Relaxed structures: PbHf0.25Ge0.75O3/NaSbO3 on LaAl0.5Ga0.5O3(001)

Each layer is strained to the substrate's lattice, and an alloy is one ordered cell. In a superlattice, the layers' middles were held while the interfaces relaxed.

Bulk PbHf0.25Ge0.75O3, strained in its (001) plane, started from a⁻a⁻c⁺ tilts (PbHf0.25Ge0.75O3), relaxed in r2SCAN:
{"group": "P4/m", "cell": {"a": 5.436, "c": 7.975}, "sites": [["Ge", "1b", 0, 0, 0.5], ["Ge", "1c", 0.5, 0.5, 0], ["Ge", "1d", 0.5, 0.5, 0.5], ["Hf", "1a", 0, 0, 0], ["O", "2g", 0, 0, 0.264], ["O", "2h", 0.5, 0.5, 0.2616], ["O", "4j", 0.2469, 0.7209, 0], ["O", "4k", 0.2329, 0.2657, 0.5], ["Pb", "4i", 0, 0.5, 0.261]]}

Bulk PbHf0.25Ge0.75O3, strained in its (001) plane, started from a⁻a⁻c⁻ tilts (PbHf0.25Ge0.75O3), relaxed in r2SCAN:
{"group": "P4/m", "cell": {"a": 5.436, "c": 7.975}, "sites": [["Ge", "1b", 0, 0, 0.5], ["Ge", "1c", 0.5, 0.5, 0], ["Ge", "1d", 0.5, 0.5, 0.5], ["Hf", "1a", 0, 0, 0], ["O", "2g", 0, 0, 0.264], ["O", "2h", 0.5, 0.5, 0.2616], ["O", "4j", 0.2469, 0.2791, 0], ["O", "4k", 0.2328, 0.7341, 0.5], ["Pb", "4i", 0, 0.5, 0.261]]}

A superlattice of the two layers (10 Ge, 3 Hf, 11 Na, 72 O, 13 Pb and 11 Sb atoms), relaxed in r2SCAN:
120
Lattice="5.436 0 0 0 5.436 0 0 0 47.0263" pbc="T T T"
Sb 5.434 5.426 0.024
Ge 2.684 2.707 0.074
O 3.863 1.214 0.154
O 4.21 3.869 0.153
Na 5.418 2.575 1.838
Na 2.727 5.265 1.837
O 0.402 0.099 1.923
O 2.324 2.806 1.882
O 3.802 1.081 3.499
O 4.346 3.808 3.497
Sb 2.72 2.709 3.81
Sb 5.422 5.429 3.848
O 1.61 4.316 4.147
O 1.096 1.599 4.152
Na 2.673 0.197 5.739
O 3.179 2.593 5.748
Na 0.036 2.91 5.743
O 4.961 5.307 5.762
O 1.108 1.601 7.332
O 1.61 4.319 7.332
Sb 0 0 7.676
Sb 2.718 2.718 7.676
O 3.826 1.117 8.019
O 4.328 3.835 8.019
O 0.475 0.124 9.595
Na 5.398 2.516 9.595
O 2.243 2.842 9.595
Na 2.756 5.234 9.595
O 3.826 1.117 11.17
O 4.328 3.835 11.17
Sb 0 0 11.514
Sb 2.718 2.718 11.514
O 1.108 1.601 11.857
O 1.61 4.319 11.857
Na 2.68 0.202 13.432
O 3.193 2.594 13.432
Na 0.038 2.92 13.432
O 4.961 5.312 13.432
O 1.111 1.602 14.989
O 1.614 4.321 15.021
Sb 5.435 0.005 15.335
Sb 2.723 2.714 15.344
O 3.825 1.112 15.68
O 4.332 3.836 15.689
O 0.456 0.164 17.243
Na 2.747 5.23 17.249
Na 5.419 2.538 17.256
O 2.272 2.793 17.259
O 4.333 3.833 18.842
O 3.806 1.085 18.908
Sb 0.011 5.432 19.145
Sb 2.721 2.708 19.187
O 1.645 4.355 19.342
O 1.078 1.638 19.502
O 3.042 2.771 21.127
O 5.238 5.323 21.093
Pb 2.729 0.013 21.303
Na 0.007 2.768 21.348
O 1.399 1.482 23.043
O 1.475 4.042 23.078
Hf 0.011 0.007 23.164
Ge 2.74 2.724 23.168
O 3.988 1.399 23.252
O 4.043 3.994 23.288
Pb 0.004 2.717 25.22
O 2.628 2.709 25.229
Pb 2.749 5.423 25.245
O 0.061 0.009 25.259
Ge 0.011 0.001 27.122
O 4.03 1.309 27.09
Ge 2.704 2.714 27.123
O 4.123 4.033 27.077
O 1.306 1.405 27.174
O 1.405 4.128 27.161
O 2.76 2.724 29.019
Pb 5.413 2.719 29.012
Pb 2.716 5.433 29.016
O 5.403 5.431 28.99
Hf 0 0 31.077
O 1.517 1.342 31.077
O 4.094 1.517 31.077
Ge 2.718 2.718 31.077
O 1.342 3.919 31.077
O 3.919 4.094 31.077
O 0 0 33.182
Pb 2.718 0 33.158
Pb 0 2.718 33.158
O 2.718 2.718 33.163
Ge 0 0 35.064
O 3.992 1.266 35.064
O 1.266 1.444 35.064
Ge 2.718 2.718 35.064
O 4.17 3.992 35.064
O 1.444 4.17 35.064
O 0 0 36.946
Pb 2.718 0 36.97
Pb 0 2.718 36.97
O 2.718 2.718 36.966
O 1.501 1.365 39.036
Ge 2.716 2.721 39.015
O 1.357 3.937 39.033
Hf 0.002 0.005 39.064
O 4.076 1.508 39.071
O 3.929 4.084 39.069
O 0.05 0.014 41.162
Pb 0.032 2.716 41.163
O 2.635 2.753 41.194
Pb 2.726 5.412 41.164
O 4.1 1.377 42.991
O 4.069 4.124 42.995
Ge 5.425 0.013 43.05
O 1.342 1.363 43.126
Ge 2.73 2.727 43.078
O 1.336 4.106 43.129
Pb 2.696 0.025 44.978
O 5.298 0.017 45.027
O 2.845 2.728 44.982
Pb 5.432 2.736 44.975
O 1.231 1.535 46.805
O 1.536 4.193 46.809
